Relaxed structures: Rb3NaMg4F12

Biaxial strain was applied to Rb3NaMg4F12 in the (111) plane. Positive strain is tensile. The atoms and the rest of the lattice relaxed, so that the only stress is the imposed one.

Rb3NaMg4F12 (Im-3m), +0.75% biaxial strain in the (111) plane, relaxed in PBE (GPAW):
{"group": "R-3m", "cell": {"a": 11.648, "c": 7.045}, "sites": [["F", "18f", 0, 0.2469, 0], ["F", "18h", 0.082, 0.164, 0.6719], ["Mg", "3b", 0, 0, 0.5], ["Mg", "9d", 0, 0.5, 0.5], ["Na", "3a", 0, 0, 0], ["Rb", "9e", 0, 0.5, 0]]}

Rb3NaMg4F12 (Im-3m), +1.5% biaxial strain in the (111) plane, relaxed in PBE (GPAW):
{"group": "R-3m", "cell": {"a": 11.735, "c": 7.015}, "sites": [["F", "18f", 0, 0.2473, 0], ["F", "18h", 0.0819, 0.1638, 0.6723], ["Mg", "3b", 0, 0, 0.5], ["Mg", "9d", 0, 0.5, 0.5], ["Na", "3a", 0, 0, 0], ["Rb", "9e", 0, 0.5, 0]]}

Rb3NaMg4F12 (Im-3m), +2.25% biaxial strain in the (111) plane, relaxed in PBE (GPAW):
{"group": "R-3m", "cell": {"a": 11.822, "c": 6.986}, "sites": [["F", "18f", 0, 0.2477, 0], ["F", "18h", 0.0818, 0.1637, 0.6726], ["Mg", "3b", 0, 0, 0.5], ["Mg", "9d", 0, 0.5, 0.5], ["Na", "3a", 0, 0, 0], ["Rb", "9e", 0, 0.5, 0]]}

Rb3NaMg4F12 (Im-3m), +2.25% biaxial strain in the (111) plane, other dimensions held, relaxed in PBE (GPAW):
{"group": "R-3m", "cell": {"a": 11.822, "c": 7.08}, "sites": [["F", "18f", 0, 0.2474, 0], ["F", "18h", 0.082, 0.164, 0.6719], ["Mg", "3b", 0, 0, 0.5], ["Mg", "9d", 0, 0.5, 0.5], ["Na", "3a", 0, 0, 0], ["Rb", "9e", 0, 0.5, 0]]}
